Relaxed crystal structures

AlGe (P4/mmm), relaxed in r2SCAN:
{"group": "P4/mmm", "cell": {"a": 3.748, "c": 2.728}, "sites": [["Al", "1a", 0, 0, 0], ["Ge", "1c", 0.5, 0.5, 0]]}

AlGe (Pmma), relaxed in r2SCAN:
{"group": "Pmma", "cell": {"a": 4.013, "b": 3.994, "c": 97.101}, "sites": [["Ge", "2e", 0.25, 0, 0.0073], ["Ge", "2f", 0.25, 0.5, 0.022], ["Ge", "2f", 0.75, 0.5, 0.0366], ["Ge", "2e", 0.75, 0, 0.0512], ["Ge", "2e", 0.25, 0, 0.0658], ["Ge", "2f", 0.25, 0.5, 0.0805], ["Ge", "2f", 0.75, 0.5, 0.0951], ["Ge", "2e", 0.75, 0, 0.1098], ["Ge", "2e", 0.25, 0, 0.1244], ["Ge", "2f", 0.25, 0.5, 0.139], ["Ge", "2f", 0.75, 0.5, 0.1536], ["Ge", "2e", 0.75, 0, 0.1683], ["Ge", "2e", 0.25, 0, 0.1829], ["Ge", "2f", 0.25, 0.5, 0.1976], ["Ge", "2f", 0.75, 0.5, 0.2122], ["Ge", "2e", 0.75, 0, 0.2269], ["Ge", "2e", 0.25, 0, 0.2415], ["Ge", "2f", 0.25, 0.5, 0.2562], ["Ge", "2f", 0.75, 0.5, 0.2709], ["Ge", "2e", 0.75, 0, 0.2871], ["Al", "2e", 0.25, 0, 0.3044], ["Al", "2f", 0.75, 0.5, 0.3065], ["Al", "2e", 0.75, 0, 0.3264], ["Al", "2f", 0.25, 0.5, 0.3257], ["Al", "2e", 0.25, 0, 0.3465], ["Al", "2f", 0.75, 0.5, 0.3465], ["Al", "2e", 0.75, 0, 0.367], ["Al", "2f", 0.25, 0.5, 0.3669], ["Al", "2e", 0.25, 0, 0.3874], ["Al", "2f", 0.75, 0.5, 0.3874], ["Al", "2e", 0.75, 0, 0.4079], ["Al", "2f", 0.25, 0.5, 0.4079], ["Al", "2e", 0.25, 0, 0.4284], ["Al", "2f", 0.75, 0.5, 0.4284], ["Al", "2e", 0.75, 0, 0.4488], ["Al", "2f", 0.25, 0.5, 0.4489], ["Al", "2e", 0.25, 0, 0.4693], ["Al", "2f", 0.75, 0.5, 0.4693], ["Al", "2e", 0.75, 0, 0.4898], ["Al", "2f", 0.25, 0.5, 0.4898]]}

AlGe (Cmcm), relaxed in r2SCAN:
{"group": "Cmcm", "cell": {"a": 4.003, "b": 195.906, "c": 4.012}, "sites": [["Ge", "4c", 0, 0.0036, 0.25], ["Ge", "4c", 0.5, 0.0109, 0.25], ["Ge", "4c", 0.5, 0.0181, 0.75], ["Ge", "4c", 0, 0.0254, 0.75], ["Ge", "4c", 0, 0.0326, 0.25], ["Ge", "4c", 0.5, 0.0399, 0.25], ["Ge", "4c", 0.5, 0.0471, 0.75], ["Ge", "4c", 0, 0.0544, 0.75], ["Ge", "4c", 0, 0.0616, 0.25], ["Ge", "4c", 0.5, 0.0689, 0.25], ["Ge", "4c", 0.5, 0.0761, 0.75], ["Ge", "4c", 0, 0.0834, 0.75], ["Ge", "4c", 0, 0.0906, 0.25], ["Ge", "4c", 0.5, 0.0979, 0.25], ["Ge", "4c", 0.5, 0.1051, 0.75], ["Ge", "4c", 0, 0.1124, 0.75], ["Ge", "4c", 0, 0.1197, 0.25], ["Ge", "4c", 0.5, 0.1269, 0.25], ["Ge", "4c", 0.5, 0.1342, 0.75], ["Ge", "4c", 0, 0.1415, 0.75], ["Al", "4c", 0, 0.1491, 0.25], ["Al", "4c", 0, 0.1588, 0.75], ["Al", "4c", 0.5, 0.1587, 0.25], ["Al", "4c", 0, 0.1691, 0.25], ["Al", "4c", 0.5, 0.1689, 0.75], ["Al", "4c", 0, 0.1791, 0.75], ["Al", "4c", 0.5, 0.1792, 0.25], ["Al", "4c", 0, 0.1893, 0.25], ["Al", "4c", 0.5, 0.1892, 0.75], ["Al", "4c", 0, 0.1994, 0.75], ["Al", "4c", 0.5, 0.1994, 0.25], ["Al", "4c", 0, 0.2095, 0.25], ["Al", "4c", 0.5, 0.2095, 0.75], ["Al", "4c", 0, 0.2196, 0.75], ["Al", "4c", 0.5, 0.2196, 0.25], ["Al", "4c", 0, 0.2297, 0.25], ["Al", "4c", 0.5, 0.2297, 0.75], ["Al", "4c", 0, 0.2399, 0.75], ["Al", "4c", 0.5, 0.2399, 0.25], ["Al", "4c", 0, 0.25, 0.25]]}

AlGe (P-1), relaxed in r2SCAN:
{"group": "P-1", "cell": {"a": 5.679, "b": 3.994, "c": 69.395, "alpha": 89.99, "beta": 91.23, "gamma": 90.26}, "sites": [["Ge", "2i", 0.1284, -0.0004, 0.0145], ["Ge", "2i", 0.3792, 0.5004, 0.0145], ["Ge", "2i", 0.636, 0.4996, 0.0434], ["Ge", "2i", 0.8868, 0.0004, 0.0434], ["Ge", "2i", 0.1436, -0.0004, 0.0724], ["Ge", "2i", 0.3944, 0.5004, 0.0724], ["Ge", "2i", 0.6512, 0.4996, 0.1013], ["Ge", "2i", 0.902, 0.0004, 0.1013], ["Ge", "2i", 0.1588, -0.0004, 0.1302], ["Ge", "2i", 0.4097, 0.5004, 0.1302], ["Ge", "2i", 0.6664, 0.4996, 0.1592], ["Ge", "2i", 0.9173, 0.0004, 0.1592], ["Ge", "2i", 0.174, -0.0004, 0.1882], ["Ge", "2i", 0.4249, 0.5005, 0.1881], ["Ge", "2i", 0.6819, 0.4997, 0.2171], ["Ge", "2i", 0.9321, 0.0004, 0.2171], ["Ge", "2i", 0.1903, -0.0009, 0.246], ["Ge", "2i", 0.4388, 0.5012, 0.246], ["Ge", "2i", 0.6909, 0.4973, 0.2751], ["Ge", "2i", 0.9535, 0.0023, 0.2751], ["Al", "2i", 0.089, 0.2279, 0.3078], ["Al", "2i", 0.5702, 0.2738, 0.3078], ["Al", "2i", 0.3346, 0.7505, 0.3276], ["Al", "2i", 0.8346, 0.7509, 0.3274], ["Al", "2i", 0.0892, 0.2499, 0.3485], ["Al", "2i", 0.5901, 0.2511, 0.3485], ["Al", "2i", 0.3444, 0.7505, 0.3682], ["Al", "2i", 0.8447, 0.7506, 0.368], ["Al", "2i", 0.0992, 0.2523, 0.3886], ["Al", "2i", 0.5993, 0.2483, 0.3886], ["Al", "2i", 0.3539, 0.7498, 0.4088], ["Al", "2i", 0.8541, 0.7507, 0.4088], ["Al", "2i", 0.1087, 0.2492, 0.4292], ["Al", "2i", 0.6086, 0.251, 0.4292], ["Al", "2i", 0.3632, 0.7501, 0.4493], ["Al", "2i", 0.8633, 0.7504, 0.4493], ["Al", "2i", 0.1179, 0.2499, 0.4696], ["Al", "2i", 0.618, 0.2502, 0.4696], ["Al", "2i", 0.3726, 0.751, 0.4899], ["Al", "2i", 0.8727, 0.7493, 0.4899]]}

AlGe (P2/c), relaxed in r2SCAN:
{"group": "P2/c", "cell": {"a": 4.01, "b": 97.396, "c": 4.003, "beta": 90.14}, "sites": [["Ge", "2e", 0, 0.0073, 0.25], ["Ge", "2f", 0.5, 0.0219, 0.25], ["Ge", "2f", 0.5, 0.0365, 0.75], ["Ge", "2e", 0, 0.051, 0.75], ["Ge", "2e", 0, 0.0656, 0.25], ["Ge", "2f", 0.5, 0.0802, 0.25], ["Ge", "2f", 0.5, 0.0948, 0.75], ["Ge", "2e", 0, 0.1094, 0.75], ["Ge", "2e", 0, 0.124, 0.25], ["Ge", "2f", 0.5, 0.1385, 0.25], ["Ge", "2f", 0.5, 0.1531, 0.75], ["Ge", "2e", 0, 0.1677, 0.75], ["Ge", "2e", 0, 0.1823, 0.25], ["Ge", "2f", 0.5, 0.1969, 0.25], ["Ge", "2f", 0.5, 0.2115, 0.75], ["Ge", "2e", 0, 0.2261, 0.75], ["Ge", "2e", 0, 0.2407, 0.25], ["Ge", "2f", 0.5, 0.2553, 0.25], ["Ge", "2f", 0.5, 0.2701, 0.75], ["Ge", "2e", 0, 0.285, 0.75], ["Al", "4g", 0.2541, 0.3066, 0.0119], ["Al", "4g", 0.2465, 0.3267, 0.5042], ["Al", "4g", 0.2498, 0.3471, 0.0005], ["Al", "4g", 0.2494, 0.3674, 0.5004], ["Al", "4g", 0.25, 0.3878, -0.0001], ["Al", "4g", 0.2497, 0.4083, 0.4999], ["Al", "4g", 0.2501, 0.4286, -0.0001], ["Al", "4g", 0.2498, 0.449, 0.5], ["Al", "4g", 0.2499, 0.4694, -0.0002], ["Al", "4g", 0.2499, 0.4898, 0.5]]}

AlGe (P-3m1), relaxed in r2SCAN:
{"group": "P-3m1", "cell": {"a": 4.232, "c": 6.183}, "sites": [["Ge", "2c", 0, 0, 0.2129], ["Al", "2d", "1/3", "2/3", 0.2604]]}

AlGe (R-3m), relaxed in r2SCAN:
{"group": "R-3m", "cell": {"a": 4.243, "c": 18.364}, "sites": [["Ge", "6c", 0, 0, 0.0693], ["Al", "6c", 0, 0, 0.4222]]}

AlGe (Cmcm), relaxed in r2SCAN:
{"group": "Cmcm", "cell": {"a": 3.989, "b": 41.864, "c": 3.982}, "sites": [["Ge", "4c", 0, 0.0171, 0.25], ["Ge", "4c", 0.5, 0.0511, 0.25], ["Ge", "4c", 0.5, 0.0855, 0.75], ["Ge", "4c", 0, 0.1197, 0.75], ["Al", "4c", 0, 0.1563, 0.25], ["Al", "4c", 0, 0.2022, 0.75], ["Al", "4c", 0.5, 0.2013, 0.25], ["Al", "4c", 0, 0.2512, 0.25]]}

AlGe (Cmcm), relaxed in r2SCAN:
{"group": "Cmcm", "cell": {"a": 4.03, "b": 117.967, "c": 3.999}, "sites": [["Al", "4c", 0, 0.1382, 0.25], ["Al", "4c", 0, 0.1661, 0.25], ["Al", "4c", 0, 0.1996, 0.25], ["Al", "4c", 0, 0.2332, 0.25], ["Al", "4c", 0, 0.2668, 0.25], ["Al", "4c", 0, 0.3003, 0.25], ["Al", "4c", 0, 0.3342, 0.25], ["Al", "4c", 0, 0.6823, 0.25], ["Al", "4c", 0, 0.7163, 0.25], ["Al", "4c", 0, 0.75, 0.25], ["Al", "4c", 0, 0.7835, 0.25], ["Al", "4c", 0, 0.8166, 0.25], ["Ge", "4c", 0, 0.0421, 0.25], ["Ge", "4c", 0, 0.0902, 0.25], ["Ge", "4c", 0, 0.3856, 0.25], ["Ge", "4c", 0, 0.4339, 0.25], ["Ge", "4c", 0, 0.482, 0.25], ["Ge", "4c", 0, 0.5301, 0.25], ["Ge", "4c", 0, 0.5782, 0.25], ["Ge", "4c", 0, 0.6264, 0.25], ["Ge", "4c", 0, 0.8483, 0.25], ["Ge", "4c", 0, 0.8977, 0.25], ["Ge", "4c", 0, 0.9459, 0.25], ["Ge", "4c", 0, 0.994, 0.25]]}
